Relaxed structures from a DFT study of these cases:
- a Si dangling bond (backed by two Ge and one O) with B in place of the Si near the interface of HfO2/SiO2 on Si0.75Ge0.25(001) strained to Si
- a Si dangling bond (backed by two Ge and one O) near the interface of HfO2/SiO2 on Si0.75Ge0.25(001) strained to Si

They can include metastable forms and reference structures, such as a clean host or a free molecule. Learned potentials proposed many of the starting structures, and made any amorphous part.

A periodic cell (BGe22H3Hf33O130Si99, charge +2), relaxed in r2SCAN:
288
Lattice="10.8885 0 0 0 10.8885 0 1.0626 -0.3853 38.1647" pbc="T T T"
O 2.844 2.743 0.132
O 3.043 8.343 0.052
Si 4.041 3.851 0.207
O 8.281 8.154 0.187
Si 9.453 9.282 0.184
Si 1.604 1.705 0.291
Si 2.008 7.064 0.313
Si 7.153 7.008 0.37
Si 7.498 1.805 0.453
Si 9.145 3.579 0.462
B 3.813 9.153 0.766
Ge 2.893 -0.01 1.497
Si 0.233 8.155 1.501
Si 8.495 0.06 1.639
Si 5.68 2.771 1.606
Ge 5.512 8.245 1.598
Ge 8.277 5.398 1.719
Si 3.063 5.486 1.655
Ge 0.065 2.728 1.754
Si 4.297 1.353 2.905
Si 9.796 6.786 2.931
Ge 6.987 9.616 2.942
Ge 1.542 4.191 2.979
Si 1.514 9.531 2.967
Si 6.91 4.091 3.125
Si 4.334 6.805 3.102
Si 9.752 1.294 3.17
Ge 8.384 8.158 4.338
Si 5.605 0.042 4.386
Ge 2.928 2.715 4.352
Si 8.337 2.716 4.432
Si 0.179 5.495 4.431
Si 2.896 8.191 4.373
Si 0.247 -0.041 4.474
Si 5.644 5.465 4.516
Si 6.969 1.366 5.749
Si 1.551 6.839 5.742
Si 1.578 1.364 5.801
Si 4.249 4.095 5.769
Si 9.72 4.093 5.779
Si 7.03 6.828 5.814
Si 4.271 9.544 5.761
Si 9.728 9.513 5.757
Ge 8.345 -0.005 7.148
Si 2.954 0.036 7.173
Si 0.201 2.732 7.166
Ge 5.603 2.714 7.16
Ge 2.891 5.467 7.168
Si 8.396 5.471 7.178
Ge 11.053 8.14 7.175
Si 5.646 8.193 7.168
Si 9.725 1.366 8.52
Ge 6.988 4.12 8.541
Si 4.307 6.812 8.534
Ge 1.555 9.561 8.535
Si 4.279 1.365 8.588
Si 1.531 4.098 8.555
Si 9.709 6.796 8.6
Si 6.994 9.528 8.564
Si 5.678 0.025 9.946
Si 11.022 -0.004 9.927
Si 2.936 2.787 9.917
Ge 8.346 2.692 9.971
Si 11.083 5.445 9.961
Si 5.618 5.466 9.964
Ge 2.948 8.167 9.965
Si 8.347 8.178 9.957
Si 1.541 1.387 11.137
Si 9.69 4.111 11.289
Si 1.548 6.802 11.332
Si 6.973 6.825 11.296
Si 4.362 9.55 11.287
Si 6.985 1.335 11.408
Si 4.295 4.106 11.368
Si 9.679 9.538 11.36
Ge 2.941 0.095 12.538
Ge 11.046 2.65 12.576
Si 2.962 5.529 12.719
Ge 8.317 5.464 12.729
Si 11.08 8.172 12.697
Si 8.321 -0.034 12.816
Si 5.648 2.728 12.783
Ge 5.671 8.186 12.777
Ge 1.546 4.076 13.896
Si 1.628 9.581 13.888
Si 4.273 1.325 14.09
Si 9.752 1.306 14.076
Si 9.732 6.841 14.091
Si 6.967 4.091 14.184
Si 4.215 6.909 14.197
Ge 7.019 9.52 14.368
Si 0.528 0.162 15.33
Si 2.62 2.505 15.26
Si 10.91 5.209 15.27
Si 8.697 2.951 15.357
Si 3.237 8.765 15.385
Si 5.042 10.422 15.43
Si 5.815 5.752 15.482
O 1.546 1.371 15.733
Si 8.246 7.824 15.659
O 9.807 4.089 15.792
O 7.051 6.742 15.873
H 0.799 5.82 16.363
O 3.045 3.311 16.587
O 8.166 2.168 16.675
O 11.174 10.223 16.716
H 5.295 -0.032 16.832
O 2.452 8.636 16.835
O 5.08 5.424 16.886
O 8.892 8.067 17.134
Si 1.258 9.349 17.716
O 6.467 3.564 17.991
Si 2.577 3.373 18.147
O 10.016 5.892 18.142
Si 7.837 2.714 18.179
O 1.052 3.97 18.228
Si 5.304 4.65 18.294
Si 9.771 7.476 18.39
O 11.206 8.226 18.386
O 9.214 3.458 18.642
O 2.67 1.883 18.728
O 3.818 4.208 18.799
Si 10.488 4.481 18.826
O 1.951 10.261 18.842
O 7.395 1.514 19.131
O 5.952 5.568 19.447
Si 2.058 0.754 19.702
O 8.982 7.721 19.797
O 11.445 1.277 20.046
O 6.653 10.068 20.134
Si 7.513 0.543 20.415
O 10.717 4.742 20.384
O 9.116 0.273 20.558
O 2.927 0.566 21.035
Si 6.387 5.191 20.973
Si 10.371 1.036 21.21
O 7.83 4.525 21.22
Si 9.187 7.993 21.395
Hf 5.988 8.807 21.485
O 5.28 4.158 21.587
O 6.387 6.667 21.662
O 10.37 8.953 21.712
O 7.073 1.205 21.808
O 3.246 5.753 21.815
O 10.017 2.422 22.047
Hf 9.705 4.464 22.005
O 4.137 8.226 22.022
O 9.313 6.583 22.241
O 7.854 8.583 22.219
O 2.852 3.135 22.317
Si 3.884 4.362 22.348
O 1.54 7.692 22.3
O 11.012 0.276 22.49
Si 3.005 7.182 22.52
O 5.371 10.287 22.735
Hf 3.148 1.032 22.956
O 11.288 4.817 23.299
Hf 0.684 9.23 23.273
O 2.571 9.952 23.441
Hf 7.574 6.647 23.5
Hf 6.571 0.85 23.7
O 4.9 1.965 23.743
O 1.579 1.811 23.881
O 3.833 4.599 24.004
O 6.463 5.014 23.97
Hf 10.425 1.536 24.116
O 8.854 4.864 24.101
O 8.4 1.985 24.159
O 3.339 7.208 24.196
O 5.869 7.623 24.187
Hf 1.838 3.827 24.326
Hf 4.424 9.195 24.285
O 11.456 7.826 24.809
Hf 10.426 6.032 24.89
O 8.729 7.456 24.944
O 10.63 10.599 24.886
O 6.209 10.147 25.048
Hf 5.029 5.926 25.135
O 3.704 0.34 25.202
Hf 7.494 3.608 25.165
O 10.992 3.076 25.409
O 1.374 5.479 25.621
O 6.575 1.672 25.705
Hf 4.535 2.206 25.876
O 2.707 3.011 26.052
O 5.58 4.015 26.081
Hf 2.146 7.317 26.162
O 3.705 8.774 26.183
O 6.694 6.273 26.47
O 3.753 6.026 26.663
O 8.595 9.77 26.675
O 9.784 5.994 26.764
Hf 6.812 -0.247 26.911
Hf 8.291 7.588 26.936
Hf 10.513 10.422 26.938
O 1.444 0.779 27.003
O 1.269 9.119 27.018
Hf 3.008 10.478 27.049
O 7.988 3.757 27.058
O 9.915 1.455 27.179
Hf 0.929 2.719 27.305
O 4.677 0.893 27.504
O 6.492 8.807 27.704
Hf 6.5 4.918 28.039
O 1.927 6.899 28.224
O 9.965 7.942 28.177
O 7.257 1.131 28.344
O 10.38 3.912 28.358
Hf 8.866 2.494 28.522
O 2.232 3.79 28.476
O 4.894 3.667 28.602
Hf 3.368 5.473 28.643
O 8.014 6.169 28.701
Hf 9.947 5.855 28.899
O 5.215 6.386 29
O 2.756 9.718 29.009
O 10.61 10.334 29.025
Hf 0.824 8.513 29.124
Hf 5.589 1.882 29.345
O 0.913 1.868 29.504
Hf 5.768 8.322 29.53
O 7.286 3.466 29.553
O 5.398 10.473 29.796
O 3.725 1.506 30.055
O 11.054 6.941 30.277
O 9.261 1.877 30.427
Hf 2.348 2.966 30.351
O 2.895 5.117 30.539
O 7.385 8.205 30.514
Hf 10.888 0.49 30.729
Hf 3.596 10.359 30.651
O 9.528 4.661 30.9
O 4.396 8.463 31.03
O 0.916 9.364 31.037
O 5.848 2.494 31.392
Hf 7.92 3.237 31.532
O 1.94 0.864 31.752
O 1.052 3.689 31.814
Si 10.571 4.503 32.111
Si 7.705 8.412 32.081
O 3.497 3.385 32.228
O 7.064 4.923 32.218
Hf 11.154 7.866 32.272
O 9.876 0.091 32.432
O 2.385 7.215 32.413
O 9.163 7.854 32.376
O 7.447 9.959 32.454
Hf 2.506 5.188 32.602
Si 4.827 2.602 32.659
O 7.805 1.716 32.804
O 11.225 5.813 32.786
O 3.215 9.844 32.836
O 6.491 7.593 32.896
Si 8.401 0.247 33.061
Si 2.746 0.477 33.129
O 4.254 1.13 33.068
O 4.716 5.946 33.093
Hf 4.059 7.96 33.072
O 9.757 3.584 33.221
Si 6.365 5.941 33.221
O 5.432 3.325 34
O 11.21 8.705 34.09
O 1.918 0.774 34.454
O 2.444 5.218 34.586
O 7.183 5.839 34.64
O 8.255 0.05 34.693
Si 9.971 3.426 34.865
O 3.424 7.661 34.962
O 11.499 2.882 35.23
O 8.792 2.494 35.438
O 9.629 4.897 35.439
O 9.268 7.455 35.419
O 3.477 2.54 35.509
Si 5.103 2.79 35.508
Si 10.766 8.125 35.508
Si 1.946 1.954 35.562
Si 8.483 6.05 35.587
Si 2.463 6.492 35.565
Si 7.797 1.228 35.686
O 6.185 1.566 35.673
O 11.845 6.993 35.933
O 5.426 3.777 36.787
O 10.787 9.208 36.772
O 1.849 1.252 37.035
O 2.952 5.966 37.045
O 7.85 5.985 37.097
O 8.103 0.749 37.205
H 10.737 3.658 37.334

A periodic cell (BGe22H3Hf33O130Si99), relaxed in r2SCAN:
288
Lattice="10.8885 0 0 0 10.8885 0 1.0626 -0.3853 38.1647" pbc="T T T"
O 3.033 8.349 0.041
O 2.845 2.736 0.087
O 8.275 8.149 0.144
Si 4.043 3.843 0.233
Si 9.452 9.273 0.212
Si 1.611 1.694 0.314
Si 2.012 7.068 0.345
Si 7.146 7.009 0.395
Si 7.497 1.799 0.489
Si 9.138 3.57 0.49
B 3.813 9.152 0.775
Si 0.228 8.144 1.508
Ge 2.899 10.871 1.491
Si 8.495 0.047 1.647
Si 5.673 2.761 1.616
Ge 5.5 8.242 1.596
Ge 8.27 5.402 1.722
Si 3.064 5.48 1.657
Ge 0.073 2.719 1.752
Si 4.29 1.345 2.927
Ge 1.543 4.184 2.999
Si 9.791 6.782 2.957
Si 1.519 9.524 2.974
Ge 6.984 9.602 2.959
Si 6.911 4.084 3.135
Si 4.339 6.794 3.115
Si 9.758 1.284 3.177
Ge 2.926 2.71 4.347
Ge 8.381 8.153 4.335
Si 5.606 0.033 4.38
Si 8.34 2.706 4.427
Si 0.187 5.493 4.427
Si 2.901 8.182 4.369
Si 5.646 5.457 4.519
Si 0.251 10.837 4.473
Si 1.581 1.358 5.806
Si 6.969 1.36 5.755
Si 4.247 4.086 5.778
Si 9.725 4.088 5.781
Si 1.553 6.838 5.751
Si 7.033 6.822 5.823
Si 4.274 9.537 5.767
Si 9.726 9.507 5.766
Ge 8.349 -0.007 7.135
Ge 5.602 2.708 7.145
Si 2.957 0.03 7.167
Si 0.202 2.724 7.159
Ge 2.895 5.466 7.155
Si 8.401 5.465 7.171
Ge 11.055 8.135 7.164
Si 5.647 8.185 7.164
Si 9.728 1.361 8.525
Si 1.534 4.095 8.549
Ge 6.988 4.112 8.539
Si 4.305 6.807 8.54
Ge 1.556 9.555 8.538
Si 4.284 1.36 8.586
Si 9.714 6.79 8.6
Si 6.999 9.526 8.56
Si 5.682 0.019 9.933
Si 11.028 -0.008 9.91
Ge 8.349 2.691 9.947
Si 2.939 2.783 9.902
Si 5.622 5.46 9.944
Si 8.351 8.175 9.944
Si 11.087 5.439 9.95
Ge 2.951 8.164 9.951
Si 1.544 1.386 11.133
Si 9.692 4.104 11.285
Si 1.553 6.797 11.328
Si 6.975 6.82 11.289
Si 4.362 9.551 11.285
Si 6.992 1.334 11.396
Si 4.3 4.104 11.358
Si 9.686 9.535 11.353
Ge 2.949 0.096 12.509
Ge 11.047 2.649 12.547
Si 2.968 5.524 12.705
Ge 8.323 5.465 12.695
Ge 5.671 8.181 12.749
Si 11.087 8.171 12.682
Si 8.327 -0.033 12.8
Si 5.652 2.722 12.763
Ge 1.554 4.062 13.887
Si 1.636 9.586 13.879
Si 4.278 1.321 14.078
Si 9.759 1.309 14.069
Si 9.734 6.839 14.08
Si 6.974 4.092 14.165
Si 4.226 6.901 14.189
Ge 7.024 9.514 14.351
Si 2.632 2.493 15.234
Si 10.91 5.202 15.235
Si 0.537 0.167 15.304
Si 8.703 2.958 15.325
Si 3.248 8.759 15.358
Si 5.044 10.408 15.404
Si 5.83 5.749 15.452
Si 8.244 7.823 15.629
O 1.561 1.366 15.748
O 9.808 4.092 15.804
O 7.055 6.739 15.891
H 0.79 5.812 16.341
O 3.063 3.295 16.579
O 8.17 2.183 16.665
O 11.178 10.236 16.712
H 5.283 -0.048 16.812
O 2.464 8.64 16.829
O 5.105 5.404 16.873
O 8.891 8.064 17.126
Si 1.265 9.354 17.684
O 6.476 3.55 18.047
Si 2.591 3.37 18.124
Si 7.856 2.71 18.162
O 1.066 3.966 18.236
O 10.026 5.898 18.164
Si 5.31 4.647 18.278
Si 9.779 7.488 18.364
O 11.211 8.24 18.385
O 2.681 1.891 18.744
O 9.226 3.455 18.657
O 3.825 4.208 18.797
Si 10.501 4.479 18.81
O 1.951 10.255 18.842
O 7.442 1.497 19.123
O 5.943 5.573 19.45
Si 2.059 0.748 19.685
O 8.998 7.731 19.795
O 0.559 1.273 20.049
O 6.662 10.068 20.141
Si 7.526 0.544 20.411
O 10.726 4.726 20.382
O 9.121 0.254 20.602
O 2.92 0.563 21.035
Si 6.384 5.184 20.962
Si 10.384 1.029 21.216
O 7.829 4.527 21.234
Si 9.193 7.986 21.388
Hf 5.995 8.795 21.47
O 5.282 4.151 21.594
O 6.38 6.656 21.669
O 10.363 8.949 21.747
O 7.067 1.212 21.801
O 3.249 5.751 21.823
Hf 9.713 4.459 21.988
O 4.144 8.225 22.043
O 10.026 2.413 22.061
O 9.319 6.576 22.241
O 7.852 8.567 22.215
O 2.848 3.135 22.323
Si 3.886 4.358 22.349
O 1.546 7.69 22.31
O 11.041 0.276 22.496
Si 3.009 7.178 22.529
O 5.39 10.272 22.733
Hf 3.143 1.028 22.945
O 11.289 4.81 23.304
Hf 0.69 9.229 23.284
O 2.581 9.949 23.448
Hf 7.577 6.632 23.492
Hf 6.574 0.846 23.689
O 4.898 1.953 23.737
O 1.587 1.809 23.893
O 3.837 4.592 24.008
O 6.466 5.003 23.977
Hf 10.432 1.535 24.117
O 8.856 4.86 24.11
O 8.405 1.976 24.163
O 3.343 7.2 24.205
O 5.876 7.61 24.2
Hf 1.842 3.823 24.331
Hf 4.436 9.188 24.282
O 11.459 7.824 24.819
Hf 10.427 6.028 24.891
O 8.728 7.449 24.944
O 10.633 10.597 24.892
O 6.216 10.144 25.047
Hf 5.035 5.917 25.142
O 3.711 0.333 25.212
Hf 7.5 3.602 25.169
O 10.996 3.07 25.416
O 1.377 5.476 25.625
O 6.576 1.668 25.7
Hf 4.537 2.196 25.873
O 2.713 3.008 26.058
O 5.584 4.007 26.089
Hf 2.153 7.312 26.169
O 3.712 8.768 26.185
O 6.698 6.268 26.479
O 3.757 6.019 26.668
O 8.6 9.767 26.678
O 9.788 5.993 26.766
Hf 6.816 -0.246 26.91
Hf 8.297 7.583 26.938
Hf 10.519 10.417 26.946
O 1.452 0.773 27.005
O 1.277 9.116 27.025
O 7.994 3.754 27.061
Hf 3.016 10.471 27.056
O 9.921 1.45 27.188
Hf 0.938 2.713 27.316
O 4.686 0.89 27.506
O 6.491 8.813 27.706
Hf 6.508 4.913 28.047
O 1.941 6.9 28.23
O 9.971 7.942 28.178
O 7.263 1.132 28.343
O 10.387 3.912 28.358
Hf 8.875 2.492 28.531
O 2.238 3.79 28.479
O 4.902 3.671 28.614
Hf 3.377 5.47 28.655
O 8.021 6.169 28.705
Hf 9.954 5.853 28.909
O 5.224 6.387 29.004
O 2.764 9.721 29.019
O 10.616 10.332 29.03
Hf 0.83 8.509 29.135
Hf 5.597 1.881 29.358
O 0.92 1.868 29.502
Hf 5.77 8.326 29.537
O 7.298 3.466 29.558
O 5.411 10.485 29.808
O 3.728 1.51 30.049
O 11.065 6.935 30.274
O 9.274 1.877 30.427
Hf 2.353 2.968 30.361
O 2.901 5.111 30.543
O 7.387 8.206 30.515
Hf 10.896 0.488 30.739
Hf 3.606 10.365 30.664
O 9.539 4.663 30.897
O 4.401 8.469 31.029
O 0.913 9.36 31.044
O 5.849 2.503 31.394
Hf 7.928 3.24 31.548
O 1.945 0.862 31.748
O 1.053 3.685 31.817
Si 10.574 4.501 32.117
Si 7.711 8.405 32.084
O 3.5 3.381 32.231
O 7.066 4.927 32.214
Hf 11.163 7.867 32.3
O 9.879 0.092 32.432
O 2.392 7.21 32.41
O 9.17 7.843 32.359
O 7.459 9.952 32.456
Hf 2.512 5.183 32.624
Si 4.832 2.6 32.671
O 7.803 1.704 32.784
O 11.233 5.81 32.786
O 3.211 9.839 32.832
O 6.496 7.59 32.895
O 4.26 1.116 33.039
Si 8.404 0.243 33.073
Si 2.747 0.475 33.135
O 4.721 5.945 33.091
Hf 4.06 7.956 33.09
O 9.749 3.584 33.215
Si 6.372 5.937 33.231
O 5.438 3.318 34.006
O 11.198 8.713 34.095
O 1.917 0.773 34.45
O 2.46 5.224 34.59
O 7.189 5.835 34.639
O 8.254 0.053 34.696
Si 9.972 3.424 34.876
O 3.423 7.66 34.957
O 11.503 2.878 35.207
O 8.782 2.491 35.412
O 9.631 4.901 35.424
O 9.265 7.454 35.397
O 3.477 2.536 35.476
Si 5.106 2.787 35.53
Si 10.758 8.13 35.528
Si 1.948 1.947 35.578
Si 8.483 6.051 35.609
Si 2.465 6.492 35.592
Si 7.797 1.225 35.709
O 6.184 1.552 35.658
O 11.837 6.983 35.898
O 5.433 3.771 36.791
O 10.794 9.201 36.779
O 1.857 1.243 37.033
O 2.948 5.976 37.056
O 7.848 5.983 37.101
O 8.114 0.755 37.212
H 10.698 3.613 37.334

A periodic cell (BGe22H3Hf33O130Si99), relaxed in HSE06:
288
Lattice="10.8885 0 0 0 10.8885 0 1.0626 -0.3853 38.1647" pbc="T T T"
O 2.846 2.724 0.114
O 3.028 8.354 0.057
Si 4.041 3.83 0.25
O 8.276 8.145 0.173
Si 9.454 9.264 0.228
Si 1.616 1.682 0.329
Si 7.144 7.009 0.409
Si 2.015 7.069 0.354
Si 7.491 1.79 0.509
Si 9.126 3.557 0.514
B 3.809 9.148 0.79
Si 0.229 8.137 1.521
Ge 2.897 10.864 1.511
Si 5.669 2.754 1.635
Ge 5.494 8.235 1.61
Si 8.493 0.038 1.658
Ge 8.264 5.396 1.736
Si 3.063 5.475 1.663
Ge 0.069 2.708 1.762
Si 4.29 1.337 2.942
Ge 1.54 4.181 3.002
Si 9.792 6.774 2.964
Si 1.515 9.517 2.988
Ge 6.981 9.597 2.969
Si 6.906 4.077 3.148
Si 4.337 6.783 3.126
Si 9.755 1.274 3.187
Ge 8.379 8.145 4.339
Si 5.603 0.027 4.39
Ge 2.921 2.705 4.351
Si 8.339 2.699 4.431
Si 0.183 5.485 4.433
Si 2.899 8.174 4.374
Si 5.642 5.45 4.53
Si 0.248 10.828 4.483
Si 1.578 1.352 5.811
Si 6.967 1.355 5.757
Si 4.242 4.08 5.783
Si 9.722 4.08 5.784
Si 1.55 6.832 5.752
Si 7.032 6.816 5.828
Si 4.271 9.529 5.771
Si 9.723 9.5 5.77
Ge 8.346 -0.012 7.135
Ge 5.599 2.702 7.146
Si 2.955 0.025 7.166
Si 0.199 2.719 7.16
Ge 2.891 5.461 7.156
Si 8.4 5.459 7.172
Ge 11.052 8.128 7.165
Si 5.645 8.18 7.165
Si 9.727 1.356 8.523
Si 1.531 4.09 8.548
Ge 6.986 4.107 8.538
Si 4.304 6.802 8.538
Ge 1.554 9.551 8.536
Si 4.281 1.354 8.587
Si 9.712 6.783 8.6
Si 6.997 9.521 8.559
Si 5.681 0.014 9.929
Si 11.024 -0.012 9.904
Ge 8.347 2.685 9.944
Si 2.937 2.78 9.896
Si 11.086 5.433 9.947
Si 5.618 5.456 9.938
Ge 2.951 8.16 9.947
Si 8.349 8.171 9.937
Si 1.54 1.381 11.122
Si 4.297 4.101 11.35
Si 9.691 4.101 11.278
Si 1.551 6.793 11.322
Si 6.971 6.817 11.277
Si 4.363 9.547 11.28
Si 9.684 9.531 11.344
Si 6.989 1.329 11.392
Ge 2.948 0.095 12.498
Ge 11.045 2.643 12.536
Si 2.971 5.525 12.695
Ge 8.32 5.465 12.681
Ge 5.673 8.177 12.741
Si 11.084 8.168 12.67
Si 8.327 -0.038 12.789
Si 5.648 2.719 12.752
Ge 1.554 4.062 13.87
Si 1.635 9.582 13.864
Si 4.276 1.319 14.066
Si 9.755 1.304 14.057
Si 6.971 4.092 14.145
Si 9.729 6.839 14.065
Si 4.229 6.899 14.181
Ge 7.026 9.508 14.339
Si 2.629 2.491 15.219
Si 10.901 5.198 15.212
Si 0.538 0.165 15.284
Si 8.694 2.957 15.305
Si 3.25 8.76 15.338
Si 5.836 5.746 15.441
Si 5.044 10.404 15.382
Si 8.245 7.82 15.62
O 1.557 1.365 15.717
O 9.797 4.09 15.769
O 7.058 6.737 15.874
H 0.77 5.802 16.326
O 8.159 2.193 16.647
O 3.049 3.288 16.568
O 11.188 10.24 16.693
H 5.282 -0.058 16.791
O 2.474 8.649 16.812
O 5.124 5.39 16.863
O 8.895 8.06 17.115
Si 1.275 9.361 17.665
Si 7.859 2.71 18.148
Si 2.584 3.375 18.111
O 6.469 3.534 18.058
O 1.066 3.979 18.23
O 10.04 5.91 18.164
Si 5.312 4.639 18.27
Si 9.79 7.497 18.354
O 11.219 8.25 18.362
O 9.222 3.471 18.628
O 2.663 1.901 18.74
O 3.822 4.208 18.776
Si 10.5 4.485 18.801
O 1.957 10.263 18.824
O 7.471 1.491 19.11
O 5.939 5.562 19.445
Si 2.053 0.751 19.673
O 9.021 7.747 19.788
O 11.438 1.255 20.044
O 6.659 10.075 20.131
Si 7.526 0.546 20.404
O 10.71 4.712 20.375
O 9.116 0.251 20.615
O 2.915 0.577 21.022
Si 6.374 5.186 20.961
Si 10.382 1.025 21.216
O 7.814 4.533 21.246
Si 9.194 7.985 21.384
Hf 5.992 8.795 21.453
O 5.268 4.164 21.596
O 6.368 6.658 21.66
O 7.057 1.215 21.788
O 3.241 5.765 21.834
O 10.352 8.944 21.779
Hf 9.704 4.46 21.986
O 4.149 8.232 22.045
O 10.027 2.41 22.058
O 9.311 6.571 22.228
O 7.845 8.555 22.196
O 2.844 3.153 22.331
O 1.554 7.71 22.314
Si 3.879 4.374 22.356
O 11.04 0.279 22.496
Si 3.012 7.194 22.535
O 5.413 10.258 22.734
Hf 3.127 1.04 22.93
O 11.27 4.806 23.31
Hf 0.696 9.239 23.292
O 2.592 9.964 23.444
Hf 7.57 6.635 23.483
Hf 6.573 0.852 23.678
O 4.883 1.938 23.729
O 1.58 1.824 23.881
O 3.834 4.603 24.011
O 6.463 5.011 23.988
Hf 10.432 1.548 24.111
O 8.848 4.868 24.107
O 8.401 1.987 24.161
O 3.345 7.215 24.207
O 5.875 7.609 24.207
Hf 1.837 3.834 24.337
Hf 4.441 9.197 24.285
O 11.457 7.833 24.823
Hf 10.42 6.037 24.887
O 8.722 7.442 24.94
O 10.638 10.617 24.896
O 6.216 10.16 25.05
O 3.707 0.335 25.228
Hf 7.493 3.611 25.175
Hf 5.035 5.921 25.153
O 11 3.067 25.421
O 1.37 5.488 25.615
O 6.568 1.682 25.682
Hf 4.531 2.192 25.862
O 2.708 3.012 26.054
O 5.579 4.011 26.095
Hf 2.151 7.319 26.173
O 3.704 8.778 26.185
O 6.694 6.273 26.49
O 3.749 6.03 26.673
O 8.608 9.771 26.679
O 9.785 6.003 26.765
Hf 6.826 -0.238 26.909
Hf 8.3 7.583 26.939
Hf 10.527 10.432 26.95
O 1.456 0.777 27.02
O 1.278 9.124 27.034
O 7.982 3.757 27.07
Hf 3.018 10.475 27.069
O 9.929 1.46 27.205
Hf 0.937 2.716 27.323
O 4.688 0.907 27.506
O 6.504 8.829 27.715
Hf 6.509 4.923 28.058
O 1.937 6.904 28.23
O 9.973 7.936 28.182
O 7.258 1.146 28.337
O 10.383 3.919 28.362
Hf 8.871 2.502 28.538
O 2.24 3.79 28.485
O 4.907 3.691 28.635
Hf 3.377 5.473 28.659
O 8.025 6.177 28.706
Hf 9.957 5.863 28.907
O 5.218 6.405 29.007
O 2.768 9.722 29.032
O 10.621 10.331 29.03
Hf 0.829 8.514 29.139
Hf 5.596 1.889 29.36
O 0.919 1.875 29.521
Hf 5.775 8.34 29.544
O 7.298 3.468 29.57
O 5.407 10.492 29.803
O 3.732 1.517 30.057
O 11.063 6.94 30.276
O 9.264 1.871 30.427
Hf 2.354 2.976 30.369
O 2.893 5.11 30.544
O 7.387 8.223 30.529
Hf 10.892 0.488 30.741
Hf 3.612 10.376 30.674
O 9.548 4.645 30.925
O 4.417 8.489 31.044
O 0.899 9.36 31.046
O 5.857 2.496 31.407
Hf 7.931 3.24 31.558
O 1.948 0.854 31.754
O 1.069 3.687 31.837
Si 10.588 4.494 32.14
Si 7.721 8.413 32.094
O 3.516 3.393 32.227
O 7.072 4.923 32.238
Hf 11.166 7.866 32.307
O 9.884 0.099 32.438
O 2.406 7.216 32.418
O 9.177 7.851 32.359
O 7.471 9.956 32.476
Hf 2.524 5.191 32.629
Si 4.834 2.601 32.677
O 7.82 1.709 32.796
O 11.249 5.811 32.785
O 3.218 9.846 32.839
O 6.513 7.593 32.906
O 4.253 1.122 33.039
Si 8.416 0.249 33.087
Si 2.746 0.476 33.141
O 4.739 5.959 33.104
Hf 4.072 7.962 33.1
O 9.78 3.584 33.249
Si 6.387 5.944 33.246
O 5.43 3.307 34.02
O 11.194 8.703 34.106
O 1.919 0.778 34.455
O 2.474 5.241 34.593
O 8.266 0.056 34.707
O 7.201 5.844 34.653
Si 9.988 3.419 34.907
O 3.439 7.669 34.966
O 11.516 2.873 35.247
O 8.802 2.48 35.432
O 9.28 7.442 35.416
O 3.485 2.518 35.496
Si 5.111 2.773 35.543
O 9.629 4.89 35.455
Si 10.768 8.126 35.541
Si 1.958 1.935 35.598
Si 8.49 6.048 35.629
Si 2.482 6.503 35.598
Si 7.808 1.224 35.723
O 6.198 1.55 35.663
O 11.858 6.991 35.907
O 5.434 3.749 36.81
O 10.797 9.189 36.798
O 1.875 1.218 37.045
O 2.959 5.987 37.063
O 7.847 5.991 37.115
O 8.11 0.759 37.229
H 10.678 3.593 37.354
